Relaxed structures: amorphous Bi49Ti31Nb20 oxide

A learned potential made each cell by melting and quenching, and DFT then relaxed it at 0 K.

A cell of the glass, with its volume free (Bi17Nb7O65Ti11), relaxed in r2SCAN+rVV10:
100
Lattice="11.2971 0 0 0 11.2971 0 0 0 11.2971" pbc="T T T"
O 11.018 0.645 0.086
O 7.062 0.703 0.061
Bi 3.958 1.146 0.068
O 2.514 6.305 0.072
O 8.662 5.21 0.174
Bi 6.042 4.705 0.487
Ti 3.726 7.49 0.634
Bi 9.476 8.588 0.799
O 5.1 6.441 1.115
Bi 1.134 10.593 1.108
O 5.172 10.79 1.269
Ti 10.054 4.874 1.351
O 8.784 1.475 1.479
O 2.381 4.059 1.597
O 2.847 0.828 1.893
O 2.882 8.58 1.851
Nb 7.002 0.683 2.045
O 11.08 3.366 2.023
O 7.658 10.149 2.158
O 5.672 2.059 2.317
O 10.489 6.402 2.312
O 8.761 4.084 2.511
Bi 1.774 6.09 2.974
Nb 9.776 2.366 3.07
Bi 1.865 2.627 3.075
Bi 3.999 10.056 3.082
O 11 0.826 3.206
O 5.516 8.483 3.17
O 8.375 7.857 3.426
O 10.644 9.181 3.386
O 7.991 1.416 3.729
Ti 7.207 9.129 3.718
O 6.456 5.919 3.773
O 5.964 11.26 3.825
O 3.831 3.284 3.932
O 3.626 6.344 3.942
Ti 10.166 7.418 3.95
Ti 4.911 1.953 4.088
O 1.359 4.459 4.298
Bi 7.826 4.473 4.602
O 0.721 7.192 4.574
Nb 5.201 6.941 4.661
O 9.825 2.928 4.775
Bi 10.693 10.732 4.778
O 3.636 0.835 4.902
O 9.469 5.888 4.873
O 8.259 10.224 4.955
O 1.488 10.288 5.151
Nb 7.312 0.543 5.44
O 6.365 8.549 5.542
O 3.771 8.567 5.486
O 6.061 2.215 5.577
Ti 2.475 0.164 6.147
O 9.867 8.019 6.067
O 5.364 6.149 6.332
Bi 1.728 8.007 6.333
Bi 1.741 4.093 6.421
O 8.609 1.035 6.609
Ti 5.04 9.384 6.637
O 2.598 6.084 6.735
O 6.089 10.993 6.676
O 11.032 4.906 6.846
O 8.094 5.017 6.758
O 1.487 1.384 6.909
Nb 9.624 6.12 6.909
O 4.044 3.789 7.435
Bi 8.772 9.308 7.419
O 3.388 10.467 7.409
Bi 5.134 1.972 7.711
Bi 8.826 2.924 7.927
Bi 4.303 5.772 8.129
O 8.372 7.345 8.186
O 4.921 8.605 8.205
O 11.284 6.842 8.314
O 10.664 9.593 8.369
O 6.797 2.743 8.604
O 11.192 3.199 8.789
O 9.396 5.131 8.895
O 1.984 8.682 9.015
O 1.904 4.896 9.147
Ti 0.013 4.987 9.248
Ti 3.498 9.705 9.276
Bi 0.587 1.279 9.369
Ti 0.146 8.356 9.433
O 9.345 1.426 9.468
O 4.842 11.103 9.618
O 6.497 5.563 9.855
Nb 8.191 6.425 9.967
O 10.006 7.353 10.399
O 2.038 2.435 10.556
O 4.3 8.655 10.648
O 4.221 4.101 10.734
O 8.877 10.181 10.723
O 2.497 10.907 10.653
Bi 6.292 9.931 10.823
Ti 9.112 0.649 11.045
Nb 2.376 4.341 10.974
O 0.12 4.818 11.089
O 7.577 7.774 11.13
O 0.272 9.044 11.21

A cell of the glass, with its volume free (Bi17Nb7O65Ti11), relaxed in r2SCAN+rVV10:
100
Lattice="11.3444 0 0 0 11.3444 0 0 0 11.3444" pbc="T T T"
O 7.207 0.384 0.216
O 2.129 3.261 0.256
O 7.243 8.718 0.461
O 9.208 2.039 0.58
Bi 7.198 2.92 0.722
Ti 6.242 10.339 0.776
O 3.604 8.606 1.049
O 8.239 4.841 1.209
O 9.646 10.435 1.242
Ti 3.374 4.563 1.309
O 1.139 10.308 1.361
O 11.27 4.616 1.506
Nb 9.808 5.718 1.511
Ti 2.984 10.954 1.49
O 4.866 3.741 1.583
O 9.513 7.778 1.564
Nb 11.019 9.157 1.816
Bi 0.704 2.53 1.905
O 0.999 7.681 1.912
O 4.838 11.208 1.889
O 3.331 6.122 2.316
O 2.5 1.115 2.416
Bi 6.472 7.29 2.74
Ti 2.795 7.8 2.672
O 6.478 9.57 2.66
O 7.066 2.521 2.765
O 2.362 3.677 2.756
O 3.062 9.806 3.13
O 9.692 5.919 3.447
Bi 4.023 2.278 3.579
O 4.684 8.037 3.635
O 10.897 9.484 3.645
Ti 4.892 10.068 3.638
Bi 8.59 10.361 3.778
O 9.284 1.158 3.98
O 6.657 5.306 4.112
O 0.166 2.915 4.201
O 6.902 0.314 4.406
Ti 7.606 2.135 4.394
O 7.755 7.675 4.401
O 2.082 7.756 4.447
Bi 1.637 4.827 4.631
O 4.126 0.312 4.672
Nb 8.361 5.465 4.725
O 8.817 3.629 4.886
Bi 1.352 9.839 4.96
Nb 10.432 1.947 5.43
O 2.787 2.976 5.435
O 3.605 5.526 5.38
O 5.553 9.788 5.399
O 6.064 2.295 5.492
O 11.266 0.319 5.616
O 8.663 9.936 5.84
Bi 4.006 7.65 5.943
Nb 5.683 0.369 6.011
O 8.691 1.678 6.447
O 8.406 6.088 6.496
Bi 7.396 8.252 6.542
O 0.677 5.242 6.602
Bi 4.929 4.501 6.726
O 0.276 8.999 6.656
Bi 2.173 1.389 6.886
O 2.786 9.79 6.926
O 5.581 6.49 7.012
O 11.28 2.465 7.151
O 4.327 1.187 7.307
O 6.533 11.132 7.548
Bi 9.983 10.276 7.568
O 2.701 7.276 7.68
O 9.258 8.277 7.734
Ti 1.616 5.759 7.968
Ti 1.635 8.917 7.984
Ti 8.352 2.287 8.163
O 3.261 4.666 8.155
Bi 9.636 6.241 8.437
O 9.259 3.8 8.613
O 6.66 2.461 8.664
O 0.465 7.193 8.733
O 0.794 10.482 8.788
O 2.046 2.242 8.87
Bi 5.348 0.863 9.234
O 9.214 1.15 9.28
Bi 11.148 2.767 9.323
O 1.011 4.731 9.452
O 8.101 7.178 9.773
Nb 2.985 3.687 9.896
O 2.308 8.791 9.938
O 8.965 9.996 10.026
O 4.522 2.772 10.099
Bi 4.264 8.112 10.482
O 5.212 10.019 10.646
Ti 1.098 10.496 10.61
O 11.212 0.503 10.905
O 3.464 5.345 10.902
Bi 0.963 6.939 10.876
Nb 8.882 8.377 10.934
O 10.179 6.388 10.986
O 11.152 8.844 11.014
O 2.702 11.298 11.038
Ti 9.352 0.397 11.148

A cell of the glass, with its volume free (Bi17Nb7O65Ti11), relaxed in r2SCAN+rVV10:
100
Lattice="11.2659 0 0 0 11.2659 0 0 0 11.2659" pbc="T T T"
O 0.351 8.642 0.119
O 1.992 1.482 0.239
O 9.384 7.308 0.242
Bi 2.501 9.169 0.173
O 4.353 11.088 0.259
O 0.03 5.563 0.358
O 6.886 7.25 0.365
Ti 8.2 5.688 0.616
O 10.794 0.217 0.765
O 9.019 3.647 0.803
Bi 1.66 4.254 0.767
O 6.553 4.781 0.779
Bi 4.334 1.835 1.125
Bi 6.161 10.098 1.211
O 2.678 7.425 1.404
O 6.413 1.079 1.469
O 0.437 2.784 1.847
O 1.833 10.388 1.829
Nb 0.871 0.885 1.863
Bi 10.771 7.254 1.924
O 3.908 4.905 2.036
O 8.979 5.812 2.333
O 9.811 9.206 2.534
O 4.435 9.562 2.508
O 8.933 1.389 2.622
Bi 9.704 3.607 2.842
Ti 3.154 6.383 2.804
O 2.844 1.203 2.85
O 1.411 5.444 2.896
Bi 5.902 4.598 3.113
O 7.473 10.705 3.151
Ti 7.074 1.528 3.32
O 5.215 2.459 3.317
Ti 3.153 10.504 3.3
O 4.921 6.931 3.422
Nb 9.405 10.745 3.372
O 11.217 0.502 3.495
O 7.661 3.283 3.604
O 2.069 9.641 4.461
O 4.37 0.016 4.605
Ti 3.692 1.924 4.724
O 2.829 6.521 4.701
O 10.916 6.449 4.789
O 0.361 3.682 4.935
Nb 1.113 5.387 4.883
O 3.23 3.736 5.01
O 7.069 0.976 5.078
O 9.434 10.366 5.162
O 5.61 5.052 5.334
Nb 4.847 7.018 5.343
Bi 6.111 10.129 5.276
O 6.657 7.573 5.526
O 2.233 1.198 5.557
Bi 8.574 6.513 5.55
Bi 0.092 1.601 5.714
O 4.312 8.72 5.937
O 4.859 2.269 6.169
Ti 4.421 4.074 6.404
Bi 2.414 10.171 6.445
O 1.514 5.451 6.821
O 9.237 8.083 6.759
O 0.253 10.729 6.825
O 9.373 2.35 6.852
O 4.143 6.136 7.016
Bi 7.077 1.488 7.236
Nb 9.861 9.828 7.165
O 8.142 5.343 7.274
O 1.67 8.243 7.275
O 5.835 10.901 7.255
O 8.562 10.968 7.7
O 0.675 2.389 7.825
O 3.21 3.769 7.908
O 5.807 3.727 8.013
Nb 2.727 6.974 8.058
Ti 1.369 4.209 8.226
Ti 9.94 2.905 8.421
O 10.721 4.59 8.427
Ti 7.317 4.805 8.72
O 3.04 1.385 8.952
Ti 4.493 2.83 9.045
O 10.318 9.221 8.967
O 8.208 3.015 9.248
Bi 4.682 10.729 9.151
O 1.764 5.867 9.304
O 6.149 6.067 9.25
O 3.616 7.925 9.338
O 5.653 1.367 9.38
Nb 1.328 1.433 9.686
O 10.423 1.646 9.78
Bi 10.659 6.427 9.755
O 0.993 10.843 9.864
O 1.301 3.421 10.005
O 8.617 5.49 10.034
Bi 7.834 8.359 9.977
O 6.151 9.63 10.202
O 4.384 3.741 10.538
Ti 10.63 10.012 10.636
O 8.815 10.063 10.984
Bi 8.635 1.768 11.141
Bi 5.048 6.017 11.065

A cell of the glass, with its volume free (Bi17Nb7O63Ti10), relaxed in r2SCAN+rVV10:
97
Lattice="11.2032 0 0 0 11.2032 0 0 0 11.2032" pbc="T T T"
Bi 5.889 10.149 0.099
Bi 8.916 4.338 0.26
O 4.324 5.437 0.376
Ti 0.482 1.402 0.529
O 1.902 0.147 0.618
O 10.222 6.145 0.599
O 6.614 1.085 0.706
O 4.505 2.879 0.734
O 1.862 5.862 0.763
O 7.657 7.906 0.79
Ti 9.461 7.987 0.812
O 1.074 2.909 1.062
O 9.627 9.818 1.233
Ti 5.781 4.514 1.399
Ti 3.025 9.975 1.485
O 7.506 5.366 1.599
Bi 8.619 0.833 1.721
O 0.187 8.125 1.69
O 3.552 8.169 1.687
Ti 0.433 6.26 1.852
O 9.242 2.935 2.007
Nb 3.412 6.341 2.017
O 10.955 0.633 2.178
O 4.485 10.793 2.193
O 5.352 6.236 2.498
Nb 7.17 7.163 2.596
Nb 11.15 9.923 2.55
O 9.115 7.308 2.698
O 3.3 4.449 2.8
O 6.34 8.871 2.816
O 5.895 3.498 2.902
O 1.824 9.974 2.914
Bi 4.091 2.329 3.001
O 11.043 4.938 3.079
O 1.922 6.629 3.198
Ti 10.233 3.106 3.583
Nb 5.756 10.478 3.83
O 5.789 1.14 4.096
O 10.321 9.766 4.113
O 9.128 1.613 4.249
O 0.63 2.625 4.372
O 9.075 4.183 4.547
O 7.429 6.701 4.48
Bi 1.883 4.576 4.551
Bi 9.537 6.25 4.83
O 7.384 10.231 4.809
O 3.415 2.887 5.064
Bi 7.274 2.884 5.063
O 4.596 9.848 5.068
Bi 9.253 11.142 5.713
Bi 1.878 1.266 5.797
Bi 6.253 8.438 6.246
Bi 2.637 8.856 6.322
O 2.699 5.843 6.373
O 7.741 1.332 6.603
O 0.186 4.998 6.573
O 0.368 9.193 6.678
O 8.82 5.432 6.779
O 6.57 4.069 6.928
O -0.001 1.275 6.997
O 2.851 10.735 7.287
O 2.183 2.68 7.413
Bi 4.326 4.128 7.523
O 4.446 8.229 7.454
Bi 5.865 0.761 7.732
O 7.529 7.435 7.72
O 6.779 10.027 7.652
Nb 1.478 5.887 7.815
Ti 7.263 5.51 7.935
O 9.358 9.634 7.933
Ti 10.023 4.919 8.088
O 1.924 7.777 8.196
Ti 0.522 2.567 8.259
O 10.861 6.745 8.34
O 9.828 3.076 8.356
Nb 11.061 8.727 8.371
O 5.519 5.802 8.537
O 0.597 4.435 8.963
O 2.963 5.337 8.964
Bi 9.046 1 9.087
Nb 7.935 8.859 9.128
O 7.098 1.871 9.167
O 4.486 2.938 9.327
O 8.483 5.232 9.254
Bi 4.253 7.366 9.44
O 0.738 9.848 9.529
Bi 2.585 11.111 9.542
O 0.816 1.643 9.788
O 6.192 8.39 9.826
O 5.081 0.374 9.853
O 9.478 8.199 10.038
O 7.84 10.473 10.119
Ti 5.768 2.196 10.642
Bi 2.811 3.957 10.823
O 3.576 9.601 10.827
O 9.696 1.421 11.119
O 6.756 3.727 11.13

A cell of the glass, with its volume free (Bi17Nb7O65Ti11), relaxed in r2SCAN+rVV10:
100
Lattice="11.2045 0 0 0 11.2045 0 0 0 11.2045" pbc="T T T"
O 3.806 7.018 0.115
Ti 5.481 6.362 0.588
Bi 0.515 1.016 0.726
Bi 6.795 9.974 0.662
Bi 2.018 5.908 0.784
O 2.456 2.022 0.945
O 10.667 5.88 1.018
Bi 10.95 8.666 1.121
O 7.626 5.742 1.252
O 8.207 8.574 1.477
Bi 3.577 0.043 1.619
O 4.975 9.587 1.632
O 4.319 5.05 1.708
Bi 7.683 3.629 1.811
O 1.101 10.175 1.917
O 9.438 1.941 2.013
O 5.761 7.005 2.443
Ti 7.687 7.289 2.538
O 9.901 10.499 2.502
O 7.037 0.122 2.586
O 0.653 4.072 2.579
O 0.713 7.338 2.559
Ti 10.669 5.688 2.854
O 0.728 1.327 2.969
Ti 8.75 0.589 3.06
O 9.364 4.225 3.12
Ti 10.761 2.844 3.243
O 4.425 1.364 3.323
O 9.321 6.886 3.31
O 6.355 4.371 3.597
Nb 4.82 5.421 3.587
Nb 0.308 10.663 3.841
O 3.101 7.012 3.853
O 7.345 8.301 4.145
O 7.725 1.956 4.181
O 2.103 9.625 4.163
Bi 2.484 2.631 4.315
Bi 5.185 8.661 4.275
Nb 5.992 1.143 4.424
Nb 1.508 7.783 4.355
O 10.865 8.95 4.443
O 3.571 4.442 4.545
O 9.926 0.682 4.571
O 0.319 5.944 4.655
O 0.204 3.027 4.979
O 5.388 6.553 5.068
O 5.858 10.712 5.155
O 0.949 0.377 5.431
Bi 9.076 7.792 5.474
O 9.001 5.559 5.591
Bi 7.706 3.871 5.689
O 5.7 2.206 5.944
Ti 10.669 1.596 6.231
Ti 10.798 5.002 6.208
O 1.53 7.795 6.245
O 3.108 2.124 6.273
O 4.187 8.73 6.304
Bi 3.087 10.678 6.346
O 9.681 3.254 6.628
Bi 3.693 6.671 6.811
O 10.13 9.267 7.136
O 9.253 0.699 7.212
O 1.121 4.378 7.225
O 10.593 6.418 7.283
O 7.505 9.089 7.353
Ti 4.387 2.506 7.488
O 0.631 1.705 7.625
O 4.747 4.355 7.638
O 4.484 0.498 7.86
O 7.436 4.177 7.911
O 1.775 10.205 7.975
O 5.406 6.922 8.152
Bi 0.556 8.027 8.162
Nb 8.956 10.266 8.182
O 2.7 7.452 8.647
Ti 6.064 5.214 8.676
O 3.033 2.558 8.914
Nb 1.083 3.568 8.934
Nb 6.835 8.208 8.929
Ti 0.866 0.291 9.017
Bi 8.191 2.46 8.979
O 7.611 6.446 8.993
O 7.449 0.22 9.146
O 5.895 2.283 9.084
Ti 5.58 0.364 9.303
O 5.491 9.614 9.383
O 10.489 10.687 9.402
O 10.791 4.503 9.451
O 8.41 9.001 9.71
O 0.451 2.02 9.945
Bi 3.211 8.775 10.209
O 2.199 4.514 10.292
O 5.666 5.014 10.442
Bi 9.226 5.681 10.517
O 1.783 11 10.536
Bi 3.92 2.993 10.835
O 8.439 3.704 10.835
O 4.784 0.692 11.011
O 1.306 7.826 11.005
O 6.298 7.773 10.957

A cell of the glass, with its volume free (Bi17Nb7O65Ti11), relaxed in r2SCAN+rVV10:
100
Lattice="11.2792 0 0 0 11.2792 0 0 0 11.2792" pbc="T T T"
O 5.739 0.433 0.038
O 3.956 9.055 0.014
Bi 1.153 11.22 0.135
Bi 8.987 4.79 0.317
O 8.265 8.705 0.304
O 9.205 2.699 0.577
O 0.213 1.845 0.739
Ti 0.338 6.614 0.894
O 11.029 4.886 1.001
O 3.998 6.23 0.973
O 8.532 0.305 1.062
O 10.448 7.924 1.24
Nb 3.061 7.998 1.173
Bi 4.487 2.002 1.314
O 6.733 2.451 1.311
O 2.641 3.591 1.359
Bi 6.204 6.919 1.699
O 6.426 9.145 1.769
O 1.987 9.491 1.888
Ti 9.861 1.352 1.985
Ti 1.36 2.63 2.32
O 2.074 0.948 2.368
O 1.503 6.796 2.422
Bi 8.665 9.282 2.411
O 10.911 11.138 2.368
O 4.336 7.984 2.778
Ti 7.057 2.933 3.048
O 7.787 4.572 3.014
O 10.884 2.573 3.076
O 7.982 7.341 3.076
O 8.489 1.67 3.286
Ti 1.353 10.589 3.259
O 5.143 3.137 3.406
Bi 3.372 4.952 3.476
Bi 5.071 9.901 3.485
O 10.52 5.909 3.739
O 1.962 3.419 3.875
O 0.403 8.962 4.067
Nb 0.635 7.027 4.246
O 2.995 10.313 4.224
O 7.613 10.503 4.275
Bi 8.618 5.776 4.653
O 1 0.303 4.906
O 2.147 6.187 4.91
Ti 8.087 0.806 5.045
O 6.83 2.271 4.963
Bi 11.123 2.616 5.297
O 5.652 8.919 5.26
O 4.375 4.572 5.392
O 9.381 3.866 5.545
Nb 5.075 2.823 5.603
O 9.739 0.942 5.71
O 4.004 1.297 5.687
Ti 2.528 11.265 5.849
O 11.167 7.277 6.059
O 8.748 8.755 6.14
Bi 10.986 9.441 6.209
Nb 7.085 9.549 6.353
O 7.318 0.109 6.687
O 2.129 9.622 6.665
O 2.209 3.707 6.961
O 5.823 3.307 7.228
Bi 3.108 5.865 7.192
O 1.813 0.841 7.365
O 9.31 5.756 7.61
O 10.992 2.799 7.771
Bi 8.923 3.603 7.839
O 6.563 8.887 8.011
Nb 1.64 2.521 8.188
O 1.103 5.856 8.243
Nb 10.799 6.733 8.348
O 0.074 8.56 8.298
O 3.583 7.631 8.426
O 3.673 2.297 8.718
Bi 7.045 6.796 8.698
O 4.343 10.658 8.665
O 4.378 5.035 8.837
Bi 2.505 9.274 8.786
Bi 9.662 11.16 8.826
Ti 5.634 3.671 9.147
O 8.881 7.891 9.132
O 6.273 1.903 9.447
O 7.185 4.526 9.5
Nb 4.554 0.918 9.619
O 0.282 0.978 9.582
O 9.118 1.756 9.649
O 9.968 4.201 9.783
O 7.8 10.977 9.914
O 1.305 3.279 9.958
O 10.713 6.7 10.325
Ti 10.824 2.6 10.364
O 10.511 10.057 10.513
O 6.371 7.121 10.695
Ti 9.779 8.398 10.694
Bi 6.281 9.455 10.687
Bi 3.046 4.867 10.775
O 3.167 0.839 10.933
O 4.72 3.464 10.942
Ti 7.644 1.231 11.038
O 1.785 7.297 11.173
